Relaxed structures: amorphous Si74Na19Zr7 oxide

A learned potential made each cell by melting and quenching, and DFT then relaxed it at 0 K.

A cell of the glass, with its volume free (Na6O63Si27Zr3), relaxed in r2SCAN+rVV10:
99
Lattice="11.4637 0 0 0 11.4637 0 0 0 11.4637" pbc="T T T"
O 6.851 5.217 0.375
O 6.576 7.756 0.531
Si 10.072 6.21 0.646
O 4.803 9.75 1.076
Si 3.194 10.107 1.104
O 5.204 3.557 1.196
O 3.592 6.299 1.238
O 2.504 8.692 1.442
Na 3.639 1.944 1.519
Si 11.214 2.437 1.537
O 10.782 7.417 1.48
O 1.123 1.595 1.733
O 9.446 5.125 1.708
O 0.171 10.589 1.693
Na 9.629 9.7 1.981
O 9.885 1.823 2.257
O 0.099 3.854 2.269
Si 2.973 7.4 2.273
O 2.787 11.188 2.278
Si 1.151 0.08 2.442
Zr 6.551 4.62 2.562
O 7.454 2.882 2.9
O 1.579 6.912 2.911
Si 10.374 4.694 2.999
Si 0.023 7.347 2.956
O 4.156 7.695 3.333
Si 8.886 2.374 3.411
O 7.701 5.829 3.595
O 5.052 5.227 3.704
O 10.88 6.014 3.737
O 10.898 8.551 3.824
O 0.83 0.382 4.018
O 9.656 3.694 4.06
Si 4.782 6.654 4.444
O 8.77 1.216 4.511
O 6.144 7.209 5.143
Si 7.577 6.335 5.173
Si 1.231 0.781 5.516
O 2.132 2.127 5.537
O 3.602 6.557 5.542
O 8.836 7.308 5.509
O 1.343 8.192 5.588
Zr 10.755 7.861 5.763
Si 8.187 1.128 6.006
O 6.666 1.636 5.972
O 7.506 5.131 6.205
O 1.998 11.001 6.197
O 4.555 0.117 6.283
Si 2.694 7.701 6.269
O 11.392 1.145 6.42
Na 9.622 4.475 6.401
O 11.405 5.997 6.425
O 4.394 2.862 6.532
O 3.712 8.977 6.497
O 8.393 11.07 6.5
Si 5.266 1.5 6.763
Si 3.408 10.542 6.831
Si 2.767 2.864 6.854
O 9.078 2.09 7.014
O 2.066 4.316 6.989
O 10.203 9.211 7.167
Si 1.187 5.635 7.389
O 2.226 6.878 7.614
Si 10.456 1.479 7.684
Si 9.24 10.358 7.712
Na 6.434 4.853 8.089
O 2.616 1.963 8.181
Na 6.321 8.375 8.23
O 5.61 1.384 8.335
O 3.387 10.611 8.433
O 10.116 0.086 8.452
O 10.979 2.585 8.741
O 0.418 5.382 8.788
O 8.118 9.932 8.798
O 6.835 6.591 9.516
Zr 2.933 0.565 9.693
Si 5.933 1.593 9.906
O 6.284 3.194 10.144
O 7.189 0.642 10.24
O 1.001 0.97 10.176
Si 0.332 2.417 10.154
Si 0.969 5.204 10.272
O 6.187 9.709 10.305
Si 7.652 10.513 10.3
O 1.405 3.634 10.408
O 4.529 5.128 10.54
O 2.174 6.232 10.515
O 4.546 1.329 10.705
O 4.315 7.841 10.679
Si 7.298 6.643 11.01
Na 10.991 10.771 11.005
Si 3.662 6.404 11.083
O 8.898 6.783 11.204
O 2.733 10.665 11.157
Si 5.642 4.193 11.267
O 11.209 5.49 11.256
O 10.79 2.517 11.434
Si 5.457 8.784 11.409
O 8.736 10.239 11.394

A cell of the glass, with its volume free (Na8O64Si28Zr2), relaxed in r2SCAN+rVV10:
102
Lattice="11.539 0 0 0 11.539 0 0 0 11.539" pbc="T T T"
O 1.676 3.316 0.341
O 4.741 8.004 0.628
Si 3.373 0.398 0.826
O 5.312 4.108 0.918
O 6.492 11.405 0.886
Si 7.001 1.363 0.972
O 8.575 1.753 1.031
O 1.795 0.698 1.088
O 9.951 11.133 1.159
O 4.038 1.815 1.274
O 11.142 2.057 1.307
Si 1.23 2.207 1.414
O 7.699 8.009 1.514
Si 9.887 1.12 1.71
Zr 5.621 9.686 1.686
O 3.9 10.706 1.734
Si 4.989 2.914 1.966
Na 4.348 6.244 2.134
O 6.353 2.115 2.319
O 9.678 6.545 2.724
O 1.718 2.635 2.91
Si 8.457 7.596 2.922
O 4.255 3.684 3.175
O 9.728 1.091 3.291
O 5.217 8.356 3.283
O 6.704 10.617 3.256
O 8.861 9.041 3.57
O 7.303 6.899 3.832
Si 2.964 2.894 3.948
O 0.3 5.276 3.94
Si 10.262 5.703 4.024
O 9.391 4.371 4.234
Si 7.762 10.028 4.292
Na 5.996 1.294 4.51
Si 6.066 7.782 4.543
Na 2.582 11.162 4.528
O 3.583 1.596 4.578
Si 9.724 0.765 4.85
O 2.555 4.192 4.856
Na 5.637 4.681 5.047
O 7.135 3.126 5.121
O 8.456 11.259 5.137
Si 1.361 5.225 5.172
O 10.228 6.83 5.174
O 11.091 11.52 5.202
O 6.903 9.043 5.296
Si 8.624 3.521 5.438
O 2.028 6.719 5.365
O 5.376 6.877 5.632
O 9.521 2.123 5.695
O 1.249 9.324 5.685
O 10.333 9.284 6.219
Si 0.154 10.478 6.319
Si 1.612 7.901 6.399
Si 10.365 7.699 6.53
O 0.709 4.748 6.585
O 8.793 4.53 6.702
O 1.645 11.488 6.653
O 1.947 2.567 7.22
O 0.292 7.437 7.213
Na 6.959 8.021 7.278
Na 8.871 10.686 7.373
Na 4.342 6.3 7.507
O 9.202 7.107 7.468
O 2.83 8.108 7.467
Si 2.167 1.059 7.717
Si 1.532 4.037 7.81
O 11.058 10.888 7.828
Si 8.759 5.561 7.945
O 3.729 0.858 8.2
O 7.117 5.975 8.19
O 2.848 4.869 8.309
O 7.48 9.614 8.579
O 4.09 9.925 8.847
Si 2.819 8.944 8.874
O 1.292 0.812 9.102
O 1.428 9.697 9.078
Si 0.451 10.975 9.147
O 0.836 3.869 9.266
O 9.376 5.052 9.269
Si 4.358 11.449 9.361
O 5.953 0.003 9.564
Si 6.741 6.047 9.76
O 5.264 6.767 9.803
Si 7.134 10.458 9.846
O 2.97 7.947 10.104
O 4.271 3.267 10.167
O 6.639 4.551 10.288
Na 10.473 3.64 10.417
Zr 2.586 4.292 10.372
O 8.484 11.255 10.402
O 11.097 10.879 10.457
O 7.764 6.898 10.671
O 3.637 0.117 10.797
Si 4.124 7.189 10.937
Si 5.649 3.504 10.951
O 6.789 9.347 11.089
O 6.463 2.149 11.199
Si 9.722 10.557 11.204
O 9.41 8.955 11.275
O 3.351 5.842 11.427
Si 7.962 8.256 11.462

A cell of the glass, with its volume free (Na6O63Si27Zr3), relaxed in r2SCAN+rVV10:
99
Lattice="11.225 0 0 0 11.225 0 0 0 11.225" pbc="T T T"
O 11.085 4.417 0.007
O 8.103 4.49 0.079
O 4.08 10.365 0.268
O 4.157 7.701 0.395
O 1.846 9.038 0.608
Si 5.451 11.18 0.553
Si 8.239 9.988 0.821
Si 3.498 8.999 0.955
O 2.049 3.517 1.132
O 6.673 10.269 1.122
O 5.832 3.711 1.246
O 9.303 11.147 1.163
Na 4.403 5.661 1.304
Zr 9.538 4.329 1.423
O 5.154 1.166 1.602
O 7.658 1.804 1.612
O 10.18 2.417 1.642
O 8.606 8.789 1.876
Si 9.144 1.285 2.062
Si 6.204 2.334 2.093
O 10.014 6.253 2.054
Na 11.103 9.11 2.12
O 3.861 9.354 2.559
Si 1.782 3.738 2.7
O 6.256 7.908 2.803
O 0.284 4.411 3.01
O 1.162 6.972 2.966
Na 2.422 0.132 3.104
O 8.25 4.224 3.179
O 2.779 4.939 3.209
Si 11.073 6.001 3.2
Si 7.743 8.452 3.207
O 2.095 2.424 3.512
O 3.927 7.044 3.514
Si 4.827 8.365 3.456
O 9.274 0.912 3.63
O 0.294 10.68 3.616
O 6.22 2.587 3.662
Si 2.486 6.431 3.793
O 8.603 7.49 4.148
O 7.497 9.744 4.162
Si 7.314 3.637 4.416
Si 10.573 0.373 4.488
O 10.539 6.039 4.757
O 5.152 8.928 4.939
O 3.06 0.535 5.212
O 0.072 1.64 5.249
O 6.164 4.634 5.162
Na 10.245 3.693 5.291
O 1.977 6.649 5.305
Si 9.503 7.101 5.423
Si 6.546 9.623 5.48
Zr 1.962 2.175 5.56
O 8.178 2.995 5.567
O 9.912 10.831 5.818
O 1.43 4.131 5.928
O 4.345 2.763 5.952
O 6.215 11.09 5.97
O 10.345 8.286 6.144
Si 5.025 4.205 6.241
O 3.817 5.3 6.242
Si 2.213 5.452 6.384
O 8.509 6.454 6.54
Zr 4.485 0.714 6.556
O 7.232 8.746 6.689
Na 7.897 1.237 6.78
Si 10.64 9.763 6.779
O 1.009 10.004 7.015
O 2.47 1.843 7.598
Si 7.706 7.44 7.563
O 3.67 10.358 7.662
O 5.528 4.421 7.82
O 1.695 5.93 7.847
O 5.751 1.492 7.965
Si 2.152 10.169 8.172
O 6.364 6.877 8.265
O 9.942 9.948 8.251
Si 5.405 5.679 8.822
O 8.76 7.739 8.762
O 3.944 6.392 8.973
O 2.12 8.829 9.114
Si 2.338 1.601 9.196
O 1.803 0.064 9.291
Si 2.405 5.936 9.303
Na 4.592 8.68 9.35
Si 5.436 1.692 9.496
Si 9.546 8.963 9.471
O 3.838 1.857 9.828
O 2.414 4.511 10.029
O 1.207 2.356 10.072
O 6.403 2.838 10.076
O 5.942 0.371 10.307
O 10.899 8.627 10.329
O 5.781 5.315 10.363
O 1.57 6.799 10.388
Si 1.279 8.374 10.431
O 8.477 9.577 10.51
Si 1.267 3.733 10.935
Si 6.591 4.082 11.052

A cell of the glass, with its volume free (Na8O62Si27Zr2), relaxed in r2SCAN+rVV10:
99
Lattice="11.1309 0 0 0 11.1309 0 0 0 11.1309" pbc="T T T"
Si 9.138 0.625 0.014
O 4.038 9.877 0.079
O 2.062 0.411 0.327
Si 0.823 1.483 0.259
O 6.851 3.225 0.265
O 1.681 8.886 0.297
Si 2.285 7.336 0.449
O 1.268 4.366 0.492
O 8.697 10.253 0.579
Si 2.593 10.096 0.783
O 5.29 0.892 0.853
Na 5.504 7.6 0.91
O 9.724 7.277 1.057
O 8.805 1.706 1.166
Si 7.708 2.839 1.567
O 1.385 6.576 1.6
O 0.529 2.07 1.671
O 3.442 7.77 1.752
Si 1.411 5.025 1.948
O 8.357 4.071 2.348
Si 5.348 1.33 2.41
O 2.793 10.123 2.414
O 6.78 2.063 2.648
O 2.79 4.549 2.67
Zr 9.104 8.22 2.715
Na 2.064 1.021 2.844
O 4.17 2.336 2.818
O 7.184 9.255 2.855
O 0.151 4.764 2.959
O 7.901 6.637 3.002
Si 3.16 8.629 3.083
Na 8.255 0.291 3.236
O 5.41 0.049 3.378
O 9.93 9.907 3.439
Si 8.013 5.143 3.534
Si 3.328 3.445 3.744
O 4.632 8.753 3.796
Si 5.945 9.681 3.791
Na 0.045 2.435 3.899
O 10.428 7.241 3.95
O 2.041 8.169 4.105
O 6.575 4.816 4.157
Si 10.725 5.665 4.199
O 0.848 0.271 4.449
O 2.202 2.65 4.489
O 9.268 4.967 4.597
Si 10.695 10.556 4.737
O 4.255 4.146 4.894
O 9.486 0.614 5.149
O 6.475 9.845 5.317
Si 5.532 5.007 5.373
O 0.616 5.654 5.44
Na 2.666 0.639 5.589
O 5.063 6.504 5.764
Zr 1.033 7.741 5.831
O 10.994 9.395 5.852
Si 9.504 1.605 6.461
O 10.732 2.599 6.538
Na 1.825 3.552 6.506
O 2.9 7.905 6.63
O 8.049 2.368 6.664
O 6.328 4.424 6.654
Si 5.877 10.033 6.806
O 4.63 11.081 6.851
Na 10.136 4.735 7.046
Si 4.359 7.363 6.981
O 5.39 8.591 7.369
Si 6.862 3.144 7.469
O 2.895 1.726 7.597
O 9.624 0.488 7.686
O 5.586 2.229 7.741
O 0.372 7.062 7.672
O 7.055 10.768 7.651
Si 4.342 1.196 7.93
Na 0.757 1.149 8.231
O 4.255 6.336 8.238
Si 8.391 10.997 8.503
O 7.496 3.745 8.854
O 0.461 4.77 9.043
Si 0.287 6.461 9.139
O 8.7 9.56 9.198
O 4.596 0.618 9.437
O 3.029 4.397 9.598
O 9.87 6.712 9.617
Si 4.083 5.644 9.677
O 8.22 0.875 9.808
O 1.218 2.432 10.075
Si 1.512 4.036 10.082
O 5.559 5.09 10.101
O 1.39 6.84 10.2
Si 6.985 4.375 10.26
O 6.386 10.059 10.483
Si 7.844 9.409 10.573
O 10.684 0.641 10.733
Si 5.089 10.994 10.745
O 3.692 6.686 10.843
O 8.105 5.355 10.889
Si 8.921 6.749 10.909
O 7.654 7.84 10.857
